Relaxed surfaces of MoTeSe (P-6m2)

Miller indices refer to the conventional cell with roughly a = 3.4 Å, c = 13.5 Å. A slab's termination, or an adsorbate's site, needn't be the most stable one. Unless it was free, the lattice is the bulk crystal's, which may come from another functional.

A (0001) slab (2 Mo, 2 Se and 2 Te atoms), relaxed in r2SCAN+rVV10 with the first 2 atoms held:
6
Lattice="3.4184 0 0 -1.7092 2.9605 0 0 0 24.8663" pbc="T T F"
Se 0 0 10.534
Te 0 1.974 13.893
Se 0 0 7.291
Mo 0 1.974 8.911
Mo 0 0 15.735
Te 0 1.974 17.575

A (11-28) slab (20 Mo, 20 Se and 20 Te atoms), relaxed in r2SCAN+rVV10 with the first 24 atoms held:
60
Lattice="5.9209 0 0 0 19.3177 0 0 0 28.0535" pbc="T T F"
Te 1.974 3.499 12.119
Mo 2.96 6.009 12.216
Mo 4.934 15.668 12.216
Se 0 18.024 12.156
Te 1.974 8.52 12.312
Se 0 13.313 12.275
Te 4.934 2.289 13.327
Mo 0 4.8 13.423
Mo 1.974 14.458 13.423
Se 2.96 16.814 13.364
Te 4.934 7.31 13.519
Se 2.96 12.103 13.483
Te 1.974 1.079 14.534
Mo 2.96 3.59 14.63
Mo 4.934 13.249 14.63
Se 0 15.604 14.571
Te 1.974 6.101 14.727
Se 0 10.893 14.69
Te 4.934 19.187 15.741
Mo 0 2.38 15.838
Mo 1.974 12.039 15.838
Se 2.96 14.394 15.778
Te 4.934 4.891 15.934
Se 2.96 9.683 15.897
Te 2.384 9.649 7.261
Se 0.011 17.955 7.511
Te 5.166 7.379 8.296
Se 3.008 16.715 8.682
Mo 1.717 18.852 8.966
Te 2.383 11.401 9.297
Mo 0.937 9.037 9.544
Te 2.063 6.38 9.653
Mo 3.48 8.849 9.688
Se 0.006 1.033 9.796
Mo 4.819 18.035 9.823
Se 0.003 15.718 9.903
Te 4.916 4.699 10.855
Mo 2.008 16.829 11.04
Mo 5.747 7.222 11.056
Se 2.974 14.484 11.101
Se 3 19.194 11.098
Te 5.147 10.006 11.322
Te 2.186 17.701 16.732
Mo 2.787 1.167 16.998
Se 0.039 8.514 16.955
Mo 4.969 10.878 17.014
Se 0.014 13.223 16.952
Te 1.956 3.69 17.199
Mo 1.859 9.672 18.23
Se 2.964 11.989 18.151
Se 2.967 7.356 18.258
Te 5.023 2.009 18.4
Mo 0.52 18.858 18.366
Mo 3.897 18.67 18.51
Te 5.344 16.306 18.757
Mo 4.678 8.855 19.087
Se 0.048 10.992 19.371
Te 2.206 1.01 19.757
Se 2.972 9.752 20.543
Te 5.345 18.059 20.792

A (10-15) slab (12 Mo, 12 Se and 12 Te atoms), relaxed in r2SCAN+rVV10 with the first 12 atoms held:
36
Lattice="3.4184 0 0 1.7092 20.1323 0 0 0 25.4873" pbc="T T F"
Te 1.709 2.922 11.303
Mo 3.418 15.325 11.654
Se 3.418 12.774 11.799
Mo 3.418 4.896 11.988
Te 3.418 7.595 12.005
Se 1.709 17.149 12.178
Te 3.418 0.745 13.31
Mo 1.709 13.148 13.661
Se 1.709 10.598 13.806
Mo 1.709 2.719 13.995
Te 1.709 5.418 14.011
Se 3.418 14.973 14.184
Te 3.418 11.546 6.685
Te 1.709 7.631 7.173
Se 3.418 0.912 7.409
Se 3.418 16.943 7.785
Mo 3.418 19.371 7.923
Mo 3.418 9.457 8.131
Te 3.418 5.267 9.282
Mo 1.709 17.377 9.669
Se 1.709 14.862 9.82
Mo 1.709 7.258 9.933
Te 1.709 10.026 10.094
Se 3.418 19.247 10.285
Te 3.418 18.498 15.235
Mo 3.418 11.088 15.618
Se 3.418 8.5 15.741
Mo 3.418 0.392 16.037
Te 3.418 3.12 16.055
Se 1.709 12.893 16.167
Mo 1.709 9.078 17.502
Mo 3.418 18.373 17.773
Te 1.709 0.833 18.141
Se 3.418 10.813 18.191
Te 1.709 16.436 18.217
Se 1.709 7.396 18.982

A (10-13) slab (20 Mo, 20 Se and 20 Te atoms), relaxed in r2SCAN+rVV10 with the first 22 atoms held:
60
Lattice="6.8369 0 0 1.7092 16.2813 0 0 0 26.986" pbc="T T F"
Mo 3.418 3.565 11.483
Mo 6.837 3.565 11.483
Se 1.709 5.463 11.541
Se 5.128 5.463 11.541
Te 1.709 9.355 11.719
Te 5.128 9.355 11.719
Mo 3.418 11.437 11.896
Mo 6.837 11.437 11.896
Se 3.418 1.129 12.252
Se 6.837 1.129 12.252
Te 1.709 12.442 13.728
Te 5.128 12.442 13.728
Mo 1.709 1.95 13.964
Mo 5.128 1.95 13.964
Se 3.418 3.848 14.022
Se 6.837 3.848 14.022
Te 3.418 7.74 14.2
Te 6.837 7.74 14.2
Mo 1.709 9.822 14.378
Mo 5.128 9.822 14.378
Se 3.418 15.796 14.734
Se 6.837 15.796 14.734
Se 6.834 4.246 7.419
Te 5.39 14.594 7.458
Te 8.284 14.587 7.454
Se 3.419 6.27 7.996
Mo 1.627 5.061 9.098
Mo 5.208 5.055 9.097
Te 6.836 10.98 9.121
Te 3.418 11.071 9.14
Se 6.837 6.957 9.208
Mo 1.62 13.052 9.484
Mo 5.216 13.053 9.484
Se 1.72 2.672 9.804
Se 5.116 2.668 9.807
Te 3.418 14.12 11.173
Te 6.836 14.17 11.25
Te 3.419 10.746 16.269
Te 6.837 10.704 16.285
Mo 3.418 0.381 16.401
Mo 6.837 0.4 16.403
Se 1.739 2.277 16.458
Se 5.098 2.277 16.458
Te 1.732 5.93 16.671
Te 5.103 5.93 16.67
Mo 3.417 8.103 16.902
Mo 6.837 8.056 16.935
Se 1.709 14.223 16.949
Se 5.128 14.249 17.327
Mo 3.145 15.249 18.686
Mo 7.11 15.249 18.686
Se 6.837 0.988 18.849
Te 1.71 9.024 18.88
Te 5.126 9.021 18.88
Se 3.418 0.627 18.976
Mo 2.086 6.477 19.167
Mo 4.747 6.476 19.166
Te 6.835 4.952 19.942
Se 1.709 14.152 20.349
Te 3.416 5.269 21.078
